Relaxed structures: amorphous Ga30As11Se59

A learned potential made each cell by melting and quenching, and DFT then relaxed it at 0 K.

A cell of the glass, with its volume free (As11Ga29Se58), relaxed in r2SCAN+rVV10:
98
Lattice="13.8508 0 0 0 13.8508 0 0 0 13.8508" pbc="T T T"
Se 0.483 8.768 0.132
Se 13.845 4.424 0.211
Ga 11.13 12.615 0.238
Ga 5.16 2.376 0.328
Ga 2.804 8.459 0.272
Se 3.655 0.376 0.497
Ga 2.259 4.516 1.066
Se 9.814 6.982 1.175
Se 4.306 10.29 1.209
Se 9.198 13.697 1.172
Se 13.67 1.064 1.287
As 7.994 5.147 1.538
As 7.634 11.916 1.601
As 9.711 3.207 1.732
Ga 8.141 8.675 1.73
Se 13.063 12.671 1.771
Se 2.991 6.672 1.985
Ga 2.112 1.038 2.243
Ga 4.301 12.585 2.211
Se 6.153 7.535 2.285
Se 6.342 2.759 2.397
Se 9.008 10.491 2.944
Se 11.488 4.364 3.088
Se 2.252 3.246 3.216
Ga 10.436 6.533 3.424
Se 6.301 12.876 3.38
As 1.527 8.084 3.468
Se 2.334 12.947 3.703
Ga 4.608 3.296 3.948
As 11.406 0.361 3.98
Se 3.655 9.012 4.137
Ga 6.478 7.091 4.559
Se 11.15 8.252 4.848
Se 8.551 5.719 4.876
Se 11.919 12.119 4.99
Se 9.082 0.286 5.078
Se 0.925 6.473 5.079
Ga 10.979 3.417 5.41
Se 5.014 5.258 5.409
Se 12.67 1.741 5.477
Se 4.826 1.708 5.815
As 8.67 2.545 5.795
Ga 3.253 13.638 5.916
Se 6.869 8.852 6.06
Se 0.764 10.515 6.161
Ga 2.871 5.989 6.341
Ga 3.006 9.78 6.252
As 9.926 6.967 6.519
Se 4.572 11.678 6.669
Ga 10.43 12.81 6.707
Se 11.413 5.15 7.013
Se 9.336 10.88 7.424
Ga 3.268 2.466 7.606
Se 1.84 4.319 7.647
Se 1.875 0.52 7.657
Se 3.387 7.931 7.847
Ga 5.844 8.093 8.017
Ga 8.913 1.767 8.141
Ga 0.399 9.774 8.315
Se 6.996 0.172 8.412
Se 11.019 0.601 8.464
As 6.675 4.344 8.546
Se 12.733 7.898 8.628
Ga 7.868 11.75 8.997
Ga 4.235 11.535 9.064
Se 12.78 11.615 9.308
Se 4.753 3.103 9.63
Se 6.542 6.43 9.644
Se 6.134 10.063 9.608
Se 8.693 3.621 9.791
Se 2.187 10.29 9.928
Se 12.632 3.687 10.029
Ga 13.186 5.955 10.076
Se 9.711 8.739 10.282
Ga 5.745 0.989 10.361
As 1.113 12.457 10.361
Ga 10.995 12.931 10.374
Se 4.175 13.1 10.842
As 11.989 8.954 10.9
Se 1.58 5.97 11.091
Se 8.755 12.387 11.195
Se 1.775 1.758 11.533
Ga 0.549 3.744 11.643
Se 11.804 6.74 12.012
Ga 9.238 10.175 12.125
Se 4.172 8.296 12.194
Se 11.697 0.377 12.261
Ga 8.37 3.315 12.315
Se 6.826 1.374 12.576
Se 0.915 11.993 12.68
Ga 0.281 0.429 12.757
As 5.299 10.31 12.823
Ga 0.165 6.666 13.003
Se 7.308 5.266 13.13
Se 7.41 9.036 13.206
Se 3.934 4.193 13.316
Se 10.547 3.264 13.356
Se 11.157 10.3 13.492

A cell of the glass, with its volume free (As11Ga31Se60), relaxed in r2SCAN+rVV10:
102
Lattice="14.0515 0 0 0 14.0515 0 0 0 14.0515" pbc="T T T"
Se 11.292 2.35 0.159
Se 7.393 11.317 0.432
Se 2.007 8.456 0.561
Ga 3.677 6.557 0.694
Ga 6.557 2.376 1.241
Se 4.276 3.133 1.241
Se 0.778 1.988 1.333
Ga 2.924 1.079 1.372
Ga 6.256 9.345 1.367
Ga 5.502 12.519 1.403
Se 0.322 5.156 1.646
Se 10.974 10.584 1.591
As 13.262 7.249 1.859
Se 8.221 3.801 2.044
Se 9.063 0.19 2.155
Se 10.987 6.428 2.225
Ga 8.963 11.804 2.291
Se 0.862 11.523 2.404
Se 6.605 0.312 2.68
Ga 2.284 9.633 2.689
Se 4.662 10.561 2.727
Se 12.432 13.594 2.684
Se 4.551 6.438 2.844
Ga 10.172 8.63 2.825
Se 7.76 8.148 2.96
Se 3.62 0.031 3.411
Ga 4.14 4.217 3.442
As 12.779 11.356 3.431
Ga 0.113 4.213 3.809
Se 12.149 2.806 3.936
Se 1.818 7.916 4.323
As 13.471 7.923 4.296
Ga 7.988 3.725 4.394
Se 7.934 11.715 4.449
Ga 12.723 0.575 4.815
Se 2.258 3.637 4.884
Se 10.511 9.109 5.127
As 8.134 9.451 5.079
Ga 2.713 1.274 5.225
Se 5.75 4.255 5.27
Se 9.299 5.475 5.268
Se 3.126 11.539 5.536
Ga 11.34 4.414 5.641
Se 13.455 5.84 5.574
Se 8.099 1.621 5.704
Se 4.932 7.794 5.892
Se 10.948 13.623 6.117
Se 0.646 0.575 6.275
Ga 3.795 9.692 6.806
Se 13.544 10.777 6.776
Ga 1.281 12.279 6.792
Se 4.476 0.737 6.916
Ga 6.147 2.521 6.951
Ga 9.937 1.483 7.31
As 6.657 8.253 7.452
Se 11.641 3.175 7.697
Ga 11.801 12.021 7.802
Se 5.884 10.544 7.941
Se 9.922 6.89 8.159
Se 2.183 8.702 8.327
Se 9.949 10.677 8.436
Se 3.022 4.706 8.551
As 11.981 8.047 8.611
Se 6.8 3.336 9.027
Se 1.975 12.751 9.14
Se 8.971 0.403 9.175
Ga 4.031 0.089 9.265
Ga 10.959 5.051 9.277
Ga 3.434 6.843 9.38
Se 13.119 6.094 9.482
Se 12.665 13.54 9.547
Se 5.823 7.316 9.695
Ga 4.674 3.755 9.996
Ga 2.073 10.47 9.996
Ga 5.822 9.7 10.247
As 11.011 9.628 10.343
Se 5.971 13.191 10.264
As 10.729 0.696 10.697
Se 3.517 1.756 10.983
Se 9.778 3.973 11.023
As 9.025 8.293 11.075
Se 0.129 9.986 11.221
Se 7.828 10.368 11.218
Se 13.796 2.72 11.43
Ga 13.506 12.228 11.361
Se 3.985 10.684 11.518
Se 2.293 7.026 11.553
Ga 5.366 0.539 12.086
Se 5.268 4.855 12.063
Ga 11.837 3.804 12.212
Se 9.903 13.087 12.261
Se 12.3 6.127 12.84
Ga 3.542 8.728 12.784
As 3.053 5.044 12.884
Se 7.248 1.86 13.035
Ga 13.532 1.416 13.387
Se 13.881 13.117 13.431
Se 9.59 8.434 13.47
Se 5.659 7.84 13.641
Ga 9.444 0.802 13.769
As 10.2 6.132 13.811
Se 3.936 13.458 13.854

A cell of the glass, with its volume free (As11Ga29Se58), relaxed in r2SCAN+rVV10:
98
Lattice="13.7948 0 0 0 13.7948 0 0 0 13.7948" pbc="T T T"
Ga 7.645 0.274 0.078
Ga 4.419 12.331 0.131
Ga 7.442 10.545 0.192
Se 11.849 7.418 0.37
Se 12.291 0.841 0.535
Ga 13.703 12.647 0.481
Se 1.819 8.914 0.753
Ga 8.413 3.214 1.149
Se 6.566 4.879 1.095
Ga 2.198 4.012 1.279
Se 10.444 4.432 1.292
Ga 10.356 13.635 1.431
Ga 7.49 7.206 1.494
Se 5.261 8.059 1.836
As 10.644 8.951 1.928
Se 8.405 1.078 2.314
As 12.807 3.361 2.507
Se 7.603 10.75 2.532
Se 4.174 11.782 2.516
Ga 2.127 10.533 2.602
Se 0.602 12.419 2.837
Se 1.296 2.465 2.981
Se 3.277 5.556 3.009
Se 9.297 7.303 3.053
Se 10.49 12.026 3.219
As 5.583 4.842 3.379
Se 12.579 8.854 3.37
As 5.594 9.827 3.392
Se 5.361 2.496 3.453
Ga 12.614 11.172 3.924
As 12.388 5.416 3.996
Se 11.584 2.029 4.113
Se 2.078 8.95 4.323
Ga 2.071 4.08 4.629
Se 8.828 4.454 4.885
Se 0.408 5.575 5.481
As 11.082 3.902 5.558
Se 6.49 7.711 5.63
Ga 10.024 12.567 5.581
Ga 4.968 2.322 5.816
Se 7.89 11.357 5.798
Se 5.138 13.725 5.863
Se 9.173 0.885 6.129
Se 1.639 12.701 6.248
Ga 8.389 6.381 6.301
Ga 2.145 10.199 6.346
Se 12.028 11.453 6.385
Se 10.037 8.325 6.453
Se 2.814 2.945 6.566
Se 3.612 6.535 6.87
Ga 7.283 13.434 6.861
Ga 7.802 9.248 6.95
Se 6.6 3.435 7.247
Se 4.333 10.446 7.24
Se 0.471 8.94 7.543
Ga 3.7 12.707 7.601
Ga 13.569 12.905 7.734
Se 13.002 1.419 8.093
Se 12.314 6.05 8.612
Ga 10.288 7.33 8.62
Se 8.309 5.988 8.669
As 2.146 6.433 8.792
Se 9.901 2.813 8.883
As 4.64 4.108 9.085
As 4.603 6.646 9.072
Se 6.955 9.554 9.184
Ga 7.499 2.328 9.299
Se 9.447 12.468 9.31
Se 7.262 13.519 9.352
Se 3.612 0.155 9.617
Ga 0.804 9.742 9.704
As 11.5 1.214 9.934
Se 2.22 4.157 9.973
Ga 11.157 4.62 10.014
Se 13.668 12.022 10.022
Se 10.689 9.081 10.391
Se 3.102 10.195 10.462
As 8.582 10.486 10.559
Ga 2.213 12.467 10.842
Se 6.035 3.36 10.879
Se 0.343 7.977 11.35
Se 12.541 3.029 11.371
Se 9.602 5.406 11.66
Se 4.207 6.845 12.211
Ga 2.638 8.593 12.231
Ga 2.629 5.014 12.299
Ga 10.224 7.635 12.367
Se 8.565 2.267 12.622
Se 5.481 10.647 12.661
Ga 10.683 3.496 12.922
Se 8.003 8.245 13.114
Se 2.096 13.157 13.174
Se 12.296 11.069 13.264
Se 3.634 3.189 13.437
Ga 13.496 9.086 13.442
Se 9.159 12.296 13.382
Se 5.402 0.653 13.58
Se 0.641 5.246 13.694

A cell of the glass, with its volume free (As11Ga31Se60), relaxed in r2SCAN+rVV10:
102
Lattice="14.0424 0 0 0 14.0424 0 0 0 14.0424" pbc="T T T"
Ga 0.13 0.978 0.055
Ga 7.646 7.339 0.087
Se 0.313 5.699 0.174
Se 5.164 6.791 0.447
Se 0.702 12.713 0.39
Se 11 11.235 0.815
Se 3.579 3.144 0.866
Ga 5.47 13.983 0.919
Ga 8.421 0.491 0.99
Se 7.387 12.359 1.072
Se 11.104 4.611 1.182
Ga 1.292 3.866 1.438
Ga 10.783 7 1.388
Se 10.736 0.801 1.519
Se 6.67 1.874 1.73
Ga 3.814 10.663 2.04
Se 0.008 2.048 2.123
Se 8.612 7.248 2.235
Se 3.574 13.147 2.221
Se 1.756 9.608 2.598
Se 12.381 8.068 3.007
Ga 11.319 10.33 3.079
Ga 3.797 3.628 3.252
Se 1.979 5.233 3.41
Se 5.748 9.903 3.399
Ga 7.382 11.761 3.437
Se 13.053 11.985 3.696
Se 9.337 10.658 4.312
Ga 4.441 13.343 4.437
Se 5.703 4.202 4.612
Ga 1.05 10.743 4.567
Se 3.221 1.598 4.651
Se 10.633 4.87 4.719
Se 10.651 0.681 4.826
Se 6.713 13.475 4.974
Ga 11.844 6.996 5.15
Se 3.571 7.626 5.224
Se 13.803 2.533 5.329
Ga 4.534 9.782 5.531
Ga 1.155 4.481 5.578
Ga 11.95 12.942 5.618
Se 7.703 7.066 5.687
Se 3.07 11.774 5.755
Ga 5.363 6.323 5.954
As 4.545 2.769 6.322
Ga 12.176 4.028 6.378
Ga 8.925 5.066 6.484
Se 10.61 8.508 6.482
Se 0.209 9.576 6.451
Se 7.971 2.889 6.648
Se 13.585 6.015 6.654
Ga 9.818 1.424 6.883
Se 14.039 13.271 6.926
Se 2.932 4.294 7.176
Se 6.059 9.994 7.443
Se 10.716 11.655 7.391
Ga 13.668 1.508 7.564
Ga 7.254 7.906 7.943
Ga 13.261 11.125 7.986
Se 11.566 2.572 8.232
Se 5.847 5.884 8.364
Se 9.655 13.554 8.529
Se 9.908 5.418 8.619
As 6.979 13.108 8.64
Se 2.21 7.604 8.661
As 10.811 7.639 8.725
Se 1.205 2.3 9.132
Se 6.616 1.284 9.414
Se 8.84 8.741 9.516
Ga 5.077 10.402 9.712
Ga 4.075 6.794 9.768
Se 2.993 11.4 9.944
Ga 1.695 9.438 10.101
Se 13.417 10.115 10.117
Se 13.622 6.076 10.457
Se 13.461 13.611 10.534
Se 6.823 11.848 10.601
As 13.671 2.043 10.894
Se 5.503 8.298 10.984
Se 10.28 11.406 11.22
Se 3.276 4.949 11.337
Ga 6.204 1.147 11.784
As 11.613 6.159 11.752
As 9.818 2.315 12.01
Ga 1.346 6.255 12.012
Se 6.477 3.595 12.093
As 11.904 12.855 12.137
Se 8.662 5.979 12.417
Se 8.464 0.395 12.506
Se 1.399 2.12 12.482
Se 1.796 8.546 12.529
Se 4.477 0.012 12.808
Ga 4.177 8.561 13.012
Ga 10.036 9.818 13.064
Se 7.748 9.508 13.195
As 12.479 4.419 13.319
Ga 4.696 4.732 13.32
As 11.595 1.105 13.428
Se 11.775 8.048 13.352
As 13.178 11.263 13.525
As 8.508 3.913 13.597
Se 4.489 10.708 13.821

A cell of the glass, with its volume free (As11Ga29Se58), relaxed in r2SCAN+rVV10:
98
Lattice="13.7556 0 0 0 13.7556 0 0 0 13.7556" pbc="T T T"
As 12.358 6.021 0.259
Se 7.967 6.309 0.481
Se 1.82 8.518 0.527
Se 10.382 12.298 0.724
Ga 6.893 4.25 0.931
Ga 9.699 9.963 1.172
As 3.147 6.352 1.306
Ga 6.705 8.059 1.448
Ga 10.212 2.562 1.514
Se 11.733 8.785 1.535
As 13.406 2.566 1.796
Se 4.749 4.045 1.988
Se 10.831 4.923 2.025
Se 0.031 11.961 1.961
Se 0.217 6.059 2.085
Ga 1.604 10.229 2.343
Se 7.956 2.5 2.378
Se 1.93 2.117 2.527
Se 3.79 11.262 2.588
Se 11.719 1.127 2.699
Se 7.951 9.616 2.695
Se 4.703 7.701 2.842
As 12.811 4.371 3.399
As 2.34 0.038 3.682
Ga 5.43 5.555 3.754
Ga 11.919 9.066 3.884
Se 4.603 0.838 4.014
Se 7.67 12.894 3.974
Se 11.1 11.332 4.118
Se 0.667 9.078 4.318
Se 7.649 5.897 4.375
Ga 8.327 3.651 4.58
As 4.499 10.752 4.781
Se 11.362 7.239 5.307
Ga 9.096 11.55 5.348
Se 3.602 4.925 5.421
As 5.733 12.92 5.352
Se 13.144 12.964 5.406
Se 10.433 3.11 5.527
As 1.492 0.573 6.035
Se 0.491 2.716 5.953
Ga 0.617 10.839 5.986
Se 6.887 2.277 6.12
Se 7.93 9.579 6.254
Se 2.896 11.531 6.417
Ga 4.733 3.164 6.713
Ga 9.717 7.966 6.759
Se 5.154 7.955 7.018
As 3.555 6.251 7.526
Se 9.568 12.608 7.515
Se 3.65 1.156 7.559
Ga 10.145 4.213 7.614
Se 8.469 5.981 7.626
Se 1.427 7.355 7.557
Ga 12.081 12.515 7.58
Se 13.137 10.432 7.985
Ga 13.68 2.691 8.262
Se 12.359 4.813 8.342
Ga 8.609 10.537 8.446
Ga 7.067 2.383 8.592
Se 5.32 4.067 8.993
Se 12.327 0.734 9.061
Se 10.252 8.841 9.081
Se 9.348 2.601 9.286
Ga 5.347 8.618 9.301
Se 6.463 0.369 9.614
Ga 3.487 2.464 9.614
Se 1.963 12.752 9.567
Se 1.449 3.642 9.813
Ga 8.853 6.948 9.794
Se 6.593 10.704 9.827
As 1.775 6.914 9.915
Se 3.151 9.107 10.388
Ga 12.423 5.452 10.716
Se 13.427 7.67 10.708
Ga 13.727 13.385 10.735
Se 6.667 7.182 10.821
Se 9.504 12.734 10.83
As 3.693 12.838 11.166
Se 10.089 5.752 11.527
Ga 9.083 3.51 11.551
Se 13.129 11.117 11.657
Ga 6.11 1.265 11.828
Ga 7.279 9.362 11.806
Se 3.67 1.517 11.859
Se 6.77 3.618 12.236
Ga 10.826 11.403 12.237
Se 9.564 9.213 12.532
Se 13.264 4.277 12.649
Se 0.136 0.867 12.711
Ga 3.716 8.595 12.728
Se 10.309 1.933 12.924
Se 4.054 6.2 12.892
Ga 8.876 13.559 12.995
Se 2.901 11.87 13.163
Ga 0.571 12.44 13.479
Se 5.695 9.736 13.582
Se 6.633 13.623 13.647

A cell of the glass, with its volume free (As11Ga31Se60), relaxed in r2SCAN+rVV10:
102
Lattice="13.9913 0 0 0 13.9913 0 0 0 13.9913" pbc="T T T"
Se 1.567 3.083 0.093
Ga 2.863 0.951 0.247
As 13.081 2.945 0.165
Se 6.244 4.538 0.418
Se 9.865 2.614 0.455
Ga 9.546 8.685 0.48
As 2.264 7.044 0.628
Se 13.055 10.862 0.723
Se 7.198 9.295 0.794
Ga 13.613 13.233 0.867
Ga 10.063 4.966 1.235
Ga 13.002 7.153 1.483
Se 4.39 6.891 1.721
Se 12.53 4.793 1.792
Ga 6.609 11.529 1.872
Se 4.194 11.162 2.037
Se 6.896 1.631 2.215
Se 1.023 7.872 2.538
Se 11.077 8.361 2.496
Se 3.579 0.694 2.595
Ga 5.676 3.783 2.628
Ga 9.091 2.551 2.792
Se 13.517 0.616 2.901
As 12.53 10.275 3.032
Se 10.638 11.77 3.011
Se 3.431 2.994 3.2
Se 9.022 4.838 3.341
Se 7.622 12.443 3.796
Ga 1.668 0.005 4.028
As 3.691 6.356 3.954
Se 6.51 8.764 4.24
Se 1.444 11.532 4.153
Ga 11.644 13.534 4.24
Se 5.827 5.409 4.416
As 3.936 11.14 4.365
Se 10.259 1.546 4.698
Se 0.258 4.08 4.731
As 4.305 8.684 5.051
Se 6.15 1.164 5.249
Ga 7.289 10.73 5.419
As 13.644 7.387 5.877
Se 9.575 9.893 5.993
Se 9.969 6.315 6.128
Se 2.161 0.893 6.211
Ga 8.302 1.246 6.262
Ga 1.815 3.328 6.347
Se 12.557 13.001 6.423
As 12.565 3.876 6.494
Ga 0.48 11.248 6.486
Se 1.858 6.878 6.756
Ga 4.524 1.784 6.86
Se 13.091 9.421 7.082
Se 5.871 11.353 7.217
Ga 10.587 11.701 7.184
Se 3.847 3.996 7.314
As 11.993 6.139 7.36
Ga 4.956 9.207 7.392
Se 8.664 13.207 7.481
Ga 9.115 8.037 7.568
Se 8.199 3.081 7.852
Se 6.705 7.561 7.919
Se 2.25 11.99 7.869
Se 0.212 3.603 8.295
Se 5.16 0.4 8.817
Ga 1.178 5.824 8.795
Se 11.654 1.441 9.206
Se 3.759 8.662 9.47
Ga 9.961 13.791 9.456
Ga 6.799 1.992 9.578
Se 11.068 11.622 9.583
Se 10.177 7.895 9.678
Ga 9.764 2.696 9.814
Se 13.746 7.382 9.841
Ga 2.617 10.829 9.91
Ga 6.194 8.506 10.139
As 7.621 5.445 10.2
Se 1.451 0.876 10.357
Ga 9.533 9.937 10.561
Se 7.224 10.721 10.551
Se 5.947 3.816 10.809
Ga 3.812 0.2 10.877
Se 8.441 0.834 11.017
Se 2.345 5.084 10.976
Se 0.31 10.905 11.006
Se 9.679 4.577 11.195
Se 4.059 11.918 11.435
Ga 1.313 2.976 11.624
Ga 0.148 6.053 11.702
Se 6.757 6.993 11.843
Se 12.932 3.838 11.885
Ga 0.478 13.213 11.898
Se 4.463 1.653 12.669
Se 12.505 0.154 12.932
Se 10.138 10.488 12.902
Ga 7.685 10.913 12.988
Se 13.046 7.727 13.132
Ga 0.618 9.64 13.097
Se 2.86 9.026 13.371
Se 9.725 6.542 13.538
As 7.297 2.487 13.902
Se 1.84 12.828 13.925
Se 6.933 12.912 13.933
